Relaxed structures from a DFT study of an O vacancy near the interface of amorphous HfO2 on amorphous InGaZn4O7

They can include metastable forms and reference structures, such as a clean host or a free molecule. Learned potentials proposed many of the starting structures, and made any amorphous part.

A reaction's end (Ga11H2Hf40In11O156Zn44, charge +2), relaxed in r2SCAN:
264
Lattice="11 0 0 0 11 0 0 0 26.5684" pbc="T T T"
O 4.396 8.625 0.104
O 10.95 7.135 0.539
O 2.959 6.478 0.642
In 1.494 2.519 0.855
O 6.773 8.981 0.903
O 9.722 9.508 0.864
Zn 7.34 7.12 1.107
Zn 0.155 10.802 1.054
O 6.182 5.558 1.31
Zn 2.867 8.378 1.418
O 1.88 9.984 1.412
Zn 5.881 1.809 1.455
O 1.294 4.483 1.482
O 5.169 10.988 1.522
In 7.989 10.523 1.571
O 10.863 1.582 2.015
Zn 4.418 5.99 1.955
Zn 3.325 0.054 2.17
Zn 10.167 7.924 2.18
O 7.79 1.454 2.282
O 2.624 1.853 2.49
Zn 5.548 9.151 2.491
O 5.367 3.272 2.579
O 8.892 4.125 2.662
Zn 6.917 4.365 2.696
Ga 9.296 2.362 2.758
O 8.421 7.249 2.781
O 4.248 7.807 2.83
Zn 1.458 5.166 3.244
O 3.439 5.431 3.613
O 7.056 9.955 3.574
Zn 0.974 1.831 3.728
O 0.096 6.493 3.662
In 3.724 3.212 3.761
O 10.258 9.153 3.92
O 3.975 10.548 4.021
In 9.041 5.687 4.121
Zn 5.776 0.212 4.383
Zn 8.193 8.643 4.413
O 9.945 1.86 4.496
O 1.71 3.515 4.454
Ga 3.652 7.081 4.534
O 7.087 4.858 4.627
O 2.187 8.325 4.57
Zn 10.122 10.924 4.701
Ga 0.399 7.93 4.788
O 5.023 2.04 5.037
O 1.264 0.281 5.102
Ga 2.721 10.005 5.186
Zn 6.359 3.344 5.486
O 8.266 7.178 5.674
O 5.039 7.369 5.695
Zn 1.02 4.64 5.946
O 10.03 4.917 5.869
Zn 9.542 3.022 6.1
Zn 6.515 6.122 6.085
O 8.91 10.422 6.129
O 2.308 6.036 6.345
O 5.988 10.806 6.38
O 0.079 7.922 6.598
Ga 1.189 1.298 6.669
Zn 5.335 8.957 6.748
Zn 4.663 1.271 6.769
O 7.754 2.39 6.752
Ga 7.655 0.476 6.947
O 0.426 2.921 6.944
O 5.369 4.491 6.899
O 3.241 9.453 6.912
In 9.465 6.525 7.315
O 2.858 1.1 7.445
Zn 3.697 5.245 7.445
Zn 10.143 9.528 7.357
Zn 1.962 7.591 7.6
O 0.24 0.144 7.776
O 7.656 5.474 7.998
O 6.321 8.285 8.341
In 6.613 3.603 8.43
O 5.263 1.978 8.496
Ga 2.617 10.409 8.493
Zn 0.649 3.845 8.722
O 10.719 5.558 8.734
O 7.677 0.193 8.754
O 3.541 6.822 8.848
O 9.384 8.36 8.774
O 2.61 4.077 8.892
O 1.528 8.964 9.002
Zn 3.351 2.311 9.21
Zn 4.601 8.326 9.448
Ga 0.247 0.873 9.476
In 6.695 6.42 9.581
O 4.18 10.215 9.612
Zn 5.719 0.52 9.668
O 10.586 2.534 9.736
In 7.656 9.276 9.803
O 2.041 0.755 9.894
O 5.406 4.799 10.073
In 10.882 8.887 10.324
Zn 8.27 1.241 10.402
In 3.357 5.438 10.43
Ga 10.229 5.872 10.443
O 7.435 3.021 10.452
O 10.081 10.882 10.464
O 8.38 6.084 10.882
O 6.037 7.966 10.856
O 4.196 1.988 11.024
O 6.919 10.918 11.119
O 0.424 7.066 11.211
Zn 5.664 3.264 11.433
O 8.909 8.792 11.517
In 3.323 10.94 11.535
Zn 10.387 2.551 11.651
Zn 8.343 4.275 11.684
O 10.361 4.519 11.705
O 2.339 4.537 12.024
O 1.544 9.811 12.006
O 3.706 6.882 12.067
Zn 2.074 7.944 12.127
Zn 9.32 10.509 12.298
Zn 2.989 2.646 12.427
O 9.058 1.431 12.555
H 1.126 3.403 12.551
Zn 8.315 7.287 12.569
Ga 5.168 7.918 12.566
O 4.694 9.715 12.626
O 0.913 2.478 12.851
Zn 0.424 5.609 13.038
Zn 6.358 10.762 12.965
O 5.104 4.021 13.192
O 6.547 7.018 13.446
O 3.529 0.917 13.485
O 6.341 1.649 13.618
O 8.148 3.982 13.6
Zn 3.382 5.139 13.618
O 1.459 7.215 13.793
Zn 1.073 10.589 13.756
O 9.571 6.461 13.875
O 10.16 9.77 13.923
Ga 8.085 2.153 13.999
Zn 6.45 5.067 14.022
O 2.917 3.224 14.416
H 0.458 4.696 14.432
Zn 10.718 7.92 14.431
O 7.095 9.603 14.379
Zn 4.101 10.24 14.598
Hf 4.723 2.306 14.709
O 4.508 8.191 14.769
O 2.23 9.716 15.038
Hf 1.01 2.718 15.052
O 0.848 0.798 15.332
Hf 9.223 4.993 15.368
Hf 8.808 10.103 15.378
O 8.424 1.099 15.508
O 3.112 5.748 15.456
Hf 2.588 7.693 15.494
O 10.142 3.143 15.639
O 7.266 5.864 15.626
Hf 6.479 7.806 15.561
O 4.906 0.675 15.973
O 5.027 3.754 16.11
O 8.46 8.224 16.14
O 7.856 3.671 16.234
O 0.64 7.795 16.201
O 10.266 9.875 16.691
O 1.776 3.364 16.809
Hf 1.304 10.312 16.907
O 5.358 6.605 17.031
O 5.899 9.133 17.044
Hf 3.36 4.657 17.144
O 9.736 5.867 17.089
Hf 8.835 2.214 17.313
O 2.864 8.816 17.272
Hf 6.579 4.785 17.443
Hf 10.144 7.867 17.526
Hf 5.775 0.074 17.679
O 2.073 0.788 17.933
O 7.756 0.369 18.09
O 10.401 0.983 18.114
Hf 4.442 7.952 18.226
O 10.198 3.476 18.348
O 2.962 6.285 18.316
Hf 0.954 2.338 18.516
O 7.388 3.044 18.505
O 4.88 4.328 18.535
O 0.397 9.351 18.698
O 7.667 5.962 18.785
O 8.78 8.713 18.875
O 4.704 9.962 18.975
O 5.223 1.549 19.221
O 2.322 3.876 19.196
O 0.151 6.709 19.171
Hf 9.515 5.168 19.271
Hf 9.486 10.617 19.391
O 5.609 7.501 19.846
Hf 4.163 3.34 20.126
Hf 1.792 5.726 20.086
Hf 7.669 7.753 20.27
Hf 7.184 2.199 20.413
O 8.982 1.273 20.47
O 0.69 2.051 20.501
Hf 1.16 8.938 20.474
Hf 4.409 0.064 20.586
O 8.58 3.85 20.635
O 2.74 7.62 20.604
O 2.425 10.466 20.558
O 10.951 4.702 20.781
O 8.996 6.51 20.971
O 10.857 10.459 21.001
O 3.398 1.752 21.208
O 5.849 3.546 21.16
O 3.526 5.033 21.201
O 8.366 9.611 21.2
O 6.287 0.517 21.313
Hf 10.05 2.798 21.529
Hf 4.706 7.447 21.699
Hf 1.611 0.834 21.884
O 4.716 9.529 21.9
O 10.975 8.04 22.026
O 6.727 8.053 22.141
O 1.39 5.974 22.315
Hf 10.188 5.923 22.511
O 7.771 2.508 22.629
O 5.762 5.954 22.636
Hf 6.635 10.082 22.696
Hf 9.908 9.895 22.809
O 10.809 1.208 22.9
O 1.702 3.224 22.91
O 1.622 9.763 22.944
Hf 6.557 4.142 23.018
Hf 2.901 4.677 23.15
O 10.276 3.951 23.205
O 3.557 7.33 23.359
O 8.268 5.514 23.474
Hf 1.523 7.739 23.466
O 8.314 10.925 23.527
O 4.609 3.551 23.65
O 8.85 8.301 23.746
O 2.368 1.018 23.804
Hf 7.115 7.138 24.098
O 5.73 0.64 24.177
Hf 0.503 2.491 24.504
O 10.938 6.751 24.455
O 6.075 8.936 24.483
Hf 7.741 1.517 24.649
O 10.797 9.701 24.706
O 2.425 5.707 24.842
Hf 4.075 1.925 24.86
Zn 9.133 4.165 24.93
O 7.192 3.59 24.976
Hf 1.851 10.457 25.018
O 9.534 2.108 25.103
O 5.607 6.132 25.239
O 2.145 8.44 25.274
Hf 3.906 7.163 25.462
O 2.386 2.954 25.571
Hf 9.855 8.142 25.639
O 10.97 4.134 25.735
O 3.679 0.061 25.758
O 8.188 7.06 25.901
O 0.814 0.906 26.043
Hf 5.558 10.196 26.058
O 7.289 0.379 26.284
Zn 5.915 4.421 26.274
O 5.125 2.617 26.382
Hf 1.092 5.652 26.426

A reaction's end (Ga11H2Hf40In11O156Zn44, charge +2), relaxed in r2SCAN:
264
Lattice="11 0 0 0 11 0 0 0 26.5684" pbc="T T T"
O 4.388 8.609 0.065
O 10.937 7.126 0.533
O 2.943 6.459 0.618
In 1.495 2.526 0.822
O 6.749 8.971 0.907
O 9.706 9.501 0.879
Zn 0.121 10.814 1.042
Zn 7.33 7.117 1.113
O 6.168 5.554 1.302
O 1.883 9.998 1.274
Zn 5.875 1.807 1.449
O 1.262 4.482 1.444
Zn 2.861 8.376 1.392
O 5.174 10.984 1.498
In 7.967 10.512 1.578
Zn 4.409 6.004 1.949
O 10.858 1.587 2.003
Zn 3.317 0.059 2.107
Zn 10.152 7.92 2.177
O 7.788 1.453 2.265
O 2.622 1.856 2.455
Zn 5.524 9.148 2.509
O 5.376 3.262 2.581
O 8.889 4.13 2.661
Zn 6.915 4.372 2.692
Ga 9.289 2.365 2.751
O 8.408 7.256 2.781
O 4.207 7.809 2.822
Zn 1.445 5.169 3.203
O 3.427 5.426 3.589
O 0.097 6.507 3.638
O 7.034 9.959 3.575
Zn 0.971 1.838 3.704
In 3.717 3.215 3.743
O 10.255 9.171 3.904
O 3.966 10.565 3.968
In 9.035 5.704 4.117
Zn 5.761 0.232 4.376
O 1.699 3.525 4.424
Zn 8.194 8.68 4.445
O 9.941 1.871 4.492
O 7.084 4.869 4.619
Ga 3.612 7.057 4.561
O 2.178 8.35 4.556
Zn 10.126 10.938 4.703
Ga 0.392 7.947 4.766
O 5.007 2.052 5.033
O 1.265 0.299 5.085
Ga 2.73 10.027 5.157
Zn 6.354 3.352 5.467
O 8.267 7.189 5.671
O 5.043 7.381 5.669
Zn 1.036 4.671 5.917
O 10.042 4.946 5.856
Zn 9.549 3.052 6.089
Zn 6.515 6.135 6.077
O 8.89 10.391 6.097
O 2.358 6.077 6.272
O 5.991 10.834 6.374
Ga 1.176 1.33 6.649
O 0.083 7.927 6.575
O 7.756 2.406 6.731
Zn 5.357 8.97 6.721
Zn 4.667 1.297 6.775
Ga 7.674 0.489 6.926
O 0.443 2.971 6.929
O 5.355 4.494 6.88
O 3.281 9.485 6.876
In 9.467 6.547 7.318
Zn 10.175 9.55 7.35
O 2.847 1.122 7.416
Zn 3.7 5.273 7.447
Zn 1.985 7.647 7.541
O 0.124 0.255 7.729
O 7.642 5.494 7.972
O 6.345 8.32 8.325
In 6.599 3.622 8.41
O 5.235 1.999 8.52
Ga 2.659 10.444 8.469
O 7.695 0.241 8.74
Zn 0.634 3.857 8.721
O 10.686 5.55 8.74
O 3.516 6.881 8.827
O 9.403 8.379 8.757
O 2.602 4.12 8.877
O 1.49 9.049 8.877
Zn 3.325 2.338 9.203
Zn 4.632 8.36 9.417
Ga 0.236 0.908 9.456
Zn 5.771 0.504 9.609
In 6.721 6.435 9.577
O 4.199 10.249 9.599
O 10.647 2.574 9.831
In 7.707 9.315 9.785
O 2.037 0.761 9.851
O 5.362 4.855 10.034
In 10.933 8.925 10.301
Zn 8.307 1.312 10.435
O 7.388 3.061 10.424
In 3.31 5.497 10.41
O 10.089 10.884 10.425
Ga 10.264 5.878 10.469
O 6.058 7.981 10.834
O 8.406 6.08 10.88
O 4.053 2.086 11.072
O 0.487 7.096 11.115
O 6.942 10.953 11.1
Zn 5.591 3.309 11.366
O 8.935 8.841 11.514
In 3.309 10.997 11.538
Zn 8.392 4.23 11.653
O 10.383 4.515 11.742
Zn 10.711 2.589 11.793
O 2.243 4.644 12.024
O 1.572 9.778 11.955
O 3.722 6.883 12.103
Zn 2.052 7.925 12.148
Zn 2.678 2.732 12.305
Zn 9.37 10.577 12.274
O 9.087 1.529 12.448
Zn 8.31 7.328 12.512
Ga 5.177 7.962 12.526
O 4.708 9.748 12.567
O 1.018 1.797 12.946
Zn 6.371 10.772 12.934
Zn 0.536 5.448 13.044
O 5.133 4.06 13.136
O 6.557 7.094 13.436
O 3.613 0.912 13.547
O 6.403 1.66 13.609
O 8.15 4.042 13.594
Zn 3.471 5.208 13.553
Zn 1.069 10.845 13.665
O 9.573 6.582 13.826
O 1.408 7.099 13.785
Ga 8.13 2.208 13.912
Zn 6.454 5.119 13.948
O 10.174 9.894 13.943
O 2.954 3.285 14.27
Zn 10.745 8.031 14.334
O 7.079 9.713 14.432
Hf 4.758 2.31 14.611
Zn 4.091 10.267 14.585
O 10.921 4.171 14.672
O 4.504 8.258 14.742
Hf 1.194 2.663 14.931
O 2.156 9.786 14.94
Hf 9.232 5.19 15.29
O 8.68 1.269 15.441
O 3.169 5.804 15.426
Hf 2.594 7.751 15.411
Hf 8.807 10.195 15.391
Hf 6.486 7.839 15.549
O 0.743 0.877 15.6
O 7.232 5.858 15.584
O 4.93 0.736 15.976
O 5.083 3.781 16.034
O 8.465 8.253 16.079
O 0.629 7.956 16.153
O 8.198 3.708 16.262
O 1.993 3.172 16.741
H 1.032 5.134 16.804
O 10.177 9.932 16.784
Hf 1.259 10.284 16.874
O 5.393 6.595 17.02
O 5.873 9.128 17.028
Hf 3.393 4.675 17.11
O 9.729 5.955 17.062
H 1.206 5.756 17.175
O 2.883 8.776 17.192
Hf 8.792 2.13 17.411
Hf 6.612 4.746 17.375
Hf 10.132 7.909 17.504
Hf 5.732 0.064 17.659
O 7.74 0.297 17.939
O 2.081 0.654 18.027
O 10.273 3.48 18.129
O 10.375 0.984 18.196
Hf 4.449 7.925 18.203
Hf 1.008 2.264 18.448
O 7.307 2.968 18.448
O 3.047 6.281 18.392
O 4.903 4.296 18.48
O 7.674 5.881 18.74
O 0.387 9.316 18.711
O 8.747 8.665 18.856
O 4.67 9.936 18.974
O 2.32 3.865 19.137
O 0.174 6.685 19.138
O 5.229 1.52 19.229
Hf 9.561 5.145 19.187
Hf 9.49 10.551 19.403
O 5.609 7.474 19.838
Hf 4.157 3.324 20.078
Hf 1.8 5.699 20.082
Hf 7.661 7.702 20.257
O 8.934 1.229 20.418
Hf 7.152 2.183 20.43
O 0.685 2.029 20.453
O 8.625 3.781 20.492
Hf 1.154 8.92 20.491
Hf 4.403 0.04 20.586
O 2.43 10.434 20.632
O 10.959 4.665 20.724
O 2.712 7.592 20.672
O 8.998 6.448 20.922
O 10.838 10.434 20.996
O 5.839 3.57 21.126
O 3.397 1.748 21.176
O 3.494 4.963 21.206
O 8.352 9.574 21.174
O 6.279 0.504 21.323
Hf 10.052 2.769 21.477
Hf 4.702 7.435 21.695
Hf 1.608 0.853 21.883
O 4.745 9.503 21.892
O 10.964 7.99 22.007
O 6.743 8.004 22.131
O 1.373 5.911 22.314
Hf 10.178 5.899 22.478
O 7.757 2.529 22.574
O 5.73 5.936 22.636
Hf 6.677 10.034 22.66
Hf 9.953 9.884 22.843
O 10.788 1.181 22.881
O 1.66 3.123 22.852
Hf 6.512 4.132 23.01
O 1.502 9.733 22.973
Hf 2.849 4.585 23.138
O 10.256 3.929 23.151
O 3.568 7.368 23.366
Hf 1.53 7.691 23.447
O 8.258 5.505 23.452
O 8.326 10.933 23.485
O 4.584 3.511 23.624
O 8.85 8.307 23.746
O 2.383 0.951 23.799
Hf 7.116 7.124 24.105
O 5.726 0.642 24.179
O 10.926 6.745 24.444
Hf 0.463 2.462 24.492
O 6.109 8.938 24.463
Hf 7.718 1.492 24.63
O 2.412 5.695 24.795
O 10.748 9.745 24.772
Hf 4.07 1.888 24.853
Zn 9.111 4.156 24.887
O 7.168 3.567 24.953
O 9.509 2.106 25.085
Hf 1.834 10.427 25.056
O 5.606 6.114 25.23
O 2.104 8.401 25.269
Hf 3.898 7.134 25.445
O 2.367 2.959 25.506
Hf 9.847 8.137 25.644
O 10.953 4.136 25.684
O 3.678 0.046 25.765
O 8.178 7.055 25.902
O 0.801 0.925 26.033
Hf 5.562 10.18 26.047
O 7.304 0.356 26.265
Zn 5.906 4.405 26.274
O 5.097 2.614 26.381
Hf 1.072 5.655 26.386

A reaction's end (Ga11H2Hf40In11O156Zn44, charge +2), relaxed in r2SCAN:
264
Lattice="11 0 0 0 11 0 0 0 26.5684" pbc="T T T"
O 4.362 8.57 0.111
O 10.916 7.097 0.54
O 2.922 6.432 0.654
In 1.49 2.48 0.858
O 6.728 8.942 0.943
O 9.695 9.474 0.875
Zn 7.321 7.09 1.135
Zn 0.128 10.768 1.077
O 6.161 5.526 1.314
O 1.865 9.949 1.388
Zn 5.867 1.772 1.469
O 1.256 4.439 1.479
Zn 2.852 8.338 1.462
O 5.154 10.955 1.527
In 7.96 10.48 1.597
O 10.856 1.548 2.024
Zn 4.411 5.98 1.982
Zn 3.306 0.02 2.166
Zn 10.151 7.897 2.192
O 7.789 1.423 2.277
O 2.623 1.825 2.487
O 5.374 3.238 2.585
Zn 5.518 9.113 2.562
O 8.89 4.101 2.669
Zn 6.915 4.343 2.706
Ga 9.288 2.336 2.769
O 8.408 7.23 2.791
O 4.207 7.77 2.868
Zn 1.449 5.139 3.233
O 3.43 5.386 3.607
O 0.102 6.489 3.648
O 7.037 9.936 3.597
Zn 0.969 1.811 3.732
In 3.725 3.186 3.765
O 10.251 9.149 3.915
O 3.979 10.538 4.013
In 9.042 5.677 4.127
Zn 5.773 0.214 4.405
O 1.706 3.493 4.449
O 9.943 1.85 4.51
Zn 8.202 8.661 4.466
O 7.092 4.847 4.629
Ga 3.591 7.004 4.618
O 2.178 8.331 4.57
Zn 10.131 10.915 4.724
Ga 0.394 7.929 4.78
O 5.027 2.034 5.047
O 1.261 0.271 5.107
Ga 2.729 10 5.186
Zn 6.374 3.332 5.495
O 8.287 7.166 5.68
O 5.05 7.35 5.687
Zn 1.052 4.649 5.933
O 10.059 4.924 5.865
Zn 9.561 3.032 6.114
Zn 6.53 6.116 6.09
O 8.895 10.368 6.117
O 2.385 6.065 6.244
O 5.996 10.812 6.396
O 0.102 7.915 6.595
Ga 1.184 1.31 6.668
Zn 5.356 8.942 6.737
Zn 4.679 1.284 6.792
O 7.769 2.382 6.751
Ga 7.679 0.465 6.95
O 5.37 4.47 6.898
O 3.271 9.446 6.904
O 0.457 2.954 6.952
In 9.489 6.527 7.326
O 2.86 1.091 7.413
Zn 10.184 9.537 7.371
Zn 3.721 5.273 7.451
Zn 2.013 7.65 7.556
O 0.13 0.242 7.753
O 7.667 5.467 7.963
O 6.351 8.3 8.323
In 6.607 3.606 8.437
O 5.237 1.986 8.538
Ga 2.67 10.432 8.496
Zn 0.661 3.853 8.742
O 10.72 5.551 8.748
O 7.695 0.225 8.764
O 3.542 6.863 8.787
O 9.405 8.372 8.777
O 2.625 4.128 8.893
O 1.5 9.037 8.923
Zn 3.336 2.343 9.223
Zn 4.641 8.332 9.449
Ga 0.253 0.908 9.478
In 6.752 6.445 9.549
Zn 5.791 0.499 9.629
O 4.219 10.231 9.619
O 2.061 0.771 9.847
In 7.719 9.32 9.816
O 10.671 2.576 9.85
O 5.415 4.864 10.068
In 10.917 8.923 10.318
O 7.391 3.037 10.432
In 3.367 5.504 10.419
O 10.088 10.902 10.446
Zn 8.318 1.3 10.488
Ga 10.285 5.876 10.476
O 6.17 8.021 10.826
O 8.43 6.087 10.855
O 4.054 2.114 11.09
O 6.951 10.969 11.141
O 0.49 7.094 11.154
Zn 5.603 3.304 11.419
In 3.36 0.018 11.539
O 8.972 8.853 11.547
Zn 8.401 4.234 11.612
Zn 10.694 2.587 11.811
O 10.41 4.522 11.76
O 3.748 7.092 11.833
O 1.585 9.869 11.958
O 2.356 4.67 12.073
Zn 2.097 8.025 12.075
Zn 9.399 10.591 12.311
Zn 2.702 2.711 12.405
O 9.101 1.524 12.523
Zn 8.3 7.319 12.495
Ga 5.215 8.011 12.469
O 4.764 9.789 12.613
O 1.005 1.828 12.985
Zn 0.677 5.491 12.983
Zn 6.411 10.867 13.005
O 5.055 4.042 13.196
O 6.528 7.095 13.416
O 3.677 0.938 13.519
O 8.034 4.104 13.504
O 6.479 1.73 13.704
O 1.487 7.248 13.736
Zn 1.108 10.857 13.672
Zn 3.373 5.038 13.755
O 9.546 6.557 13.813
Zn 6.396 5.154 13.908
O 10.225 9.877 13.969
Ga 8.276 2.279 14.058
Zn 10.75 7.972 14.282
O 2.871 3.196 14.419
O 7.087 9.645 14.437
H 0.576 4.792 14.483
Hf 4.762 2.299 14.649
Zn 4.117 10.279 14.591
O 4.497 8.237 14.769
Hf 0.957 2.665 14.963
O 9.983 3.121 14.98
O 2.2 9.838 14.974
Hf 9.171 5.066 15.161
Hf 2.594 7.776 15.393
Hf 8.829 10.098 15.385
O 3.043 5.806 15.517
Hf 6.479 7.833 15.54
O 0.741 0.853 15.635
O 8.374 1.069 15.584
O 7.231 5.868 15.569
O 4.914 0.715 16.01
O 4.982 3.79 16.097
O 0.594 8.069 16.135
O 8.481 8.204 16.115
O 7.946 3.698 16.253
O 1.678 3.354 16.79
O 9.863 5.848 16.891
O 10.084 9.992 16.944
Hf 1.232 10.236 16.871
O 5.354 6.591 17.015
O 5.893 9.111 17.064
Hf 3.299 4.635 17.154
O 2.87 8.773 17.206
Hf 8.671 2.119 17.33
H 10.45 4.331 17.395
Hf 6.532 4.761 17.365
Hf 10.126 7.83 17.499
Hf 5.708 0.038 17.695
O 2.034 0.654 18.04
O 10.237 3.625 18.059
O 7.673 0.354 18.2
O 10.265 1.15 18.25
Hf 4.412 7.905 18.203
O 2.939 6.248 18.383
Hf 0.995 2.231 18.481
O 7.267 2.98 18.469
O 4.846 4.315 18.527
O 7.674 5.939 18.707
O 0.424 9.249 18.706
O 8.776 8.623 18.888
O 4.624 9.918 18.98
O 0.084 6.608 19.144
O 5.169 1.504 19.24
O 2.29 3.822 19.183
Hf 9.431 5.194 19.37
Hf 9.444 10.557 19.367
O 5.574 7.471 19.849
Hf 4.153 3.314 20.117
Hf 1.745 5.669 20.11
Hf 7.614 7.746 20.286
Hf 7.135 2.1 20.397
O 8.917 1.175 20.539
O 0.621 2.03 20.489
O 8.597 3.724 20.493
Hf 1.128 8.917 20.511
Hf 4.353 0.022 20.598
O 2.382 10.444 20.619
O 2.667 7.559 20.681
O 10.896 4.658 20.808
O 8.905 6.442 21.001
O 10.789 10.405 20.991
O 5.851 3.506 21.145
O 3.358 1.736 21.197
O 3.474 4.963 21.227
O 8.292 9.56 21.173
O 6.219 0.484 21.346
Hf 9.99 2.72 21.565
Hf 4.664 7.392 21.709
Hf 1.573 0.846 21.896
O 4.676 9.476 21.903
O 10.932 7.96 22.018
O 6.681 8.005 22.166
O 1.35 5.889 22.348
O 7.776 2.503 22.607
O 5.728 5.896 22.629
Hf 10.145 5.887 22.56
Hf 6.587 10.034 22.712
Hf 9.892 9.845 22.828
O 10.767 1.151 22.922
O 1.636 3.113 22.893
Hf 6.499 4.087 23.031
O 1.513 9.704 22.952
O 10.229 3.908 23.221
Hf 2.832 4.574 23.167
O 3.542 7.301 23.381
O 8.226 5.463 23.494
Hf 1.508 7.676 23.456
O 8.281 10.881 23.511
O 4.563 3.48 23.64
O 8.831 8.244 23.739
O 2.371 0.931 23.8
Hf 7.078 7.094 24.114
O 5.703 0.603 24.183
Hf 0.448 2.439 24.535
O 10.909 6.712 24.462
O 6.062 8.903 24.502
Hf 7.706 1.454 24.662
O 10.735 9.69 24.739
O 2.392 5.65 24.842
Hf 4.051 1.857 24.872
Zn 9.083 4.112 24.945
O 7.145 3.523 24.982
Hf 1.813 10.402 25.032
O 9.493 2.059 25.127
O 5.573 6.077 25.238
O 2.1 8.385 25.27
O 2.348 2.913 25.543
Hf 3.868 7.105 25.479
O 10.93 4.096 25.736
Hf 9.823 8.11 25.655
O 3.649 0.006 25.775
O 8.149 7.041 25.913
O 0.79 0.87 26.049
Hf 5.528 10.139 26.096
O 7.273 0.32 26.288
Zn 5.881 4.372 26.297
O 5.08 2.573 26.396
Hf 1.058 5.615 26.432
